Relaxed surfaces of Pb3SnTe4 (P4/mmm)

Miller indices refer to the conventional cell with roughly a = 4.6 Å, c = 13.0 Å. A slab's termination, or an adsorbate's site, needn't be the most stable one. Unless it was free, the lattice is the bulk crystal's, which may come from another functional.

A (110) slab (9 Pb, 3 Sn and 12 Te atoms), relaxed in r2SCAN+rVV10:
24
Lattice="6.4538 0 0 0 12.9044 0 0 0 20.8738" pbc="T T F"
Te 0 0 7.236
Te 3.227 3.27 7.236
Te 3.227 9.635 7.236
Pb 3.227 0 7.35
Pb 0 3.236 7.348
Te 0 6.452 7.332
Pb 0 9.669 7.348
Sn 3.227 6.452 7.419
Pb 0 0 10.437
Te 3.227 0 10.437
Pb 3.227 3.227 10.437
Te 0 3.262 10.437
Sn 0 6.452 10.437
Te 3.227 6.452 10.437
Te 0 9.642 10.437
Pb 3.227 9.677 10.437
Pb 3.227 0 13.524
Pb 0 3.236 13.526
Te 0 6.452 13.541
Sn 3.227 6.452 13.454
Pb 0 9.669 13.526
Te 0 0 13.638
Te 3.227 3.27 13.638
Te 3.227 9.635 13.638

A (110) slab with H added as an adsorbate (1 H, 9 Pb, 3 Sn and 12 Te atoms, net moment 0.3 μB), relaxed in r2SCAN+rVV10 with the first 16 atoms held:
25
Lattice="6.4538 0 0 0 12.9044 0 0 0 20.8738" pbc="T T F"
Te 0 0 5.986
Te 3.227 3.27 5.986
Te 3.227 9.635 5.986
Pb 3.227 0 6.1
Pb 0 3.236 6.098
Te 0 6.452 6.082
Pb 0 9.669 6.098
Sn 3.227 6.452 6.169
Pb 0 0 9.187
Te 3.227 0 9.187
Pb 3.227 3.227 9.187
Te 0 3.262 9.187
Sn 0 6.452 9.187
Te 3.227 6.452 9.187
Te 0 9.642 9.187
Pb 3.227 9.677 9.187
Pb 0.079 3.248 12.294
Pb 0.08 9.648 12.294
Pb 3.342 12.889 12.313
Te 0.024 0 12.412
Te 3.268 3.329 12.444
Te 0.044 6.452 12.362
Te 3.265 9.578 12.443
Sn 3.589 6.438 12.65
H 3.499 6.447 14.407

A (110) slab with H added as an adsorbate (1 H, 9 Pb, 3 Sn and 12 Te atoms), relaxed in r2SCAN+rVV10 with the first 16 atoms held:
25
Lattice="6.4538 0 0 0 12.9044 0 0 0 20.8738" pbc="T T F"
Te 0 0 5.986
Te 3.227 3.27 5.986
Te 3.227 9.635 5.986
Pb 3.227 0 6.1
Pb 0 3.236 6.098
Te 0 6.452 6.082
Pb 0 9.669 6.098
Sn 3.227 6.452 6.169
Pb 0 0 9.187
Te 3.227 0 9.187
Pb 3.227 3.227 9.187
Te 0 3.262 9.187
Sn 0 6.452 9.187
Te 3.227 6.452 9.187
Te 0 9.642 9.187
Pb 3.227 9.677 9.187
Sn 3.01 6.533 12.222
Pb 6.446 3.212 12.308
Te 0.126 6.451 12.309
Pb 6.414 9.781 12.307
Te 6.4 0.01 12.446
Te 3.229 3.302 12.441
Te 3.216 9.653 12.442
Pb 3.165 0.097 12.829
H 3.167 0.082 14.686

A (110) slab with H added as an adsorbate (1 H, 9 Pb, 3 Sn and 12 Te atoms, net moment 1 μB), relaxed in r2SCAN+rVV10 with the first 16 atoms held:
25
Lattice="6.4538 0 0 0 12.9044 0 0 0 20.8738" pbc="T T F"
Te 0 0 5.986
Te 3.227 3.27 5.986
Te 3.227 9.635 5.986
Pb 3.227 0 6.1
Pb 0 3.236 6.098
Te 0 6.452 6.082
Pb 0 9.669 6.098
Sn 3.227 6.452 6.169
Pb 0 0 9.187
Te 3.227 0 9.187
Pb 3.227 3.227 9.187
Te 0 3.262 9.187
Sn 0 6.452 9.187
Te 3.227 6.452 9.187
Te 0 9.642 9.187
Pb 3.227 9.677 9.187
H 0.025 3.293 11.111
Sn 3.043 6.617 12.246
Pb 3.179 0.211 12.309
Te 0.048 6.462 12.335
Pb 6.402 9.842 12.315
Te 6.437 0.058 12.408
Te 3.233 3.279 12.436
Te 3.189 9.629 12.396
Pb 6.3 3.44 13.1

A (110) slab with H added as an adsorbate (1 H, 9 Pb, 3 Sn and 12 Te atoms, net moment 0.3 μB), relaxed in r2SCAN+rVV10 with the first 16 atoms held:
25
Lattice="6.4538 0 0 0 12.9044 0 0 0 20.8738" pbc="T T F"
Te 0 0 5.986
Te 3.227 3.27 5.986
Te 3.227 9.635 5.986
Pb 3.227 0 6.1
Pb 0 3.236 6.098
Te 0 6.452 6.082
Pb 0 9.669 6.098
Sn 3.227 6.452 6.169
Pb 0 0 9.187
Te 3.227 0 9.187
Pb 3.227 3.227 9.187
Te 0 3.262 9.187
Sn 0 6.452 9.187
Te 3.227 6.452 9.187
Te 0 9.642 9.187
Pb 3.227 9.677 9.187
H 0.049 6.397 11.392
Pb 6.287 3.129 12.317
Pb 6.235 9.724 12.318
Pb 3.13 12.796 12.318
Te 3.105 3.271 12.426
Sn 2.977 6.287 12.436
Te 3.111 9.691 12.414
Te 6.366 0.01 12.468
Te 5.826 6.467 13.042

A (110) slab (9 Pb, 3 Sn and 12 Te atoms), relaxed in r2SCAN+rVV10 with the first 16 atoms held:
24
Lattice="6.4538 0 0 0 12.9044 0 0 0 20.8738" pbc="T T F"
Te 0 0 5.986
Te 3.227 3.27 5.986
Te 3.227 9.635 5.986
Pb 3.227 0 6.1
Pb 0 3.236 6.098
Te 0 6.452 6.082
Pb 0 9.669 6.098
Sn 3.227 6.452 6.169
Pb 0 0 9.187
Te 3.227 0 9.187
Pb 3.227 3.227 9.187
Te 0 3.262 9.187
Sn 0 6.452 9.187
Te 3.227 6.452 9.187
Te 0 9.642 9.187
Pb 3.227 9.677 9.187
Sn 3.024 6.325 12.24
Pb 6.414 3.175 12.299
Te 0.046 6.447 12.323
Pb 6.436 9.622 12.3
Pb 3.159 12.78 12.303
Te 6.445 0 12.408
Te 3.196 3.282 12.402
Te 3.228 9.659 12.405
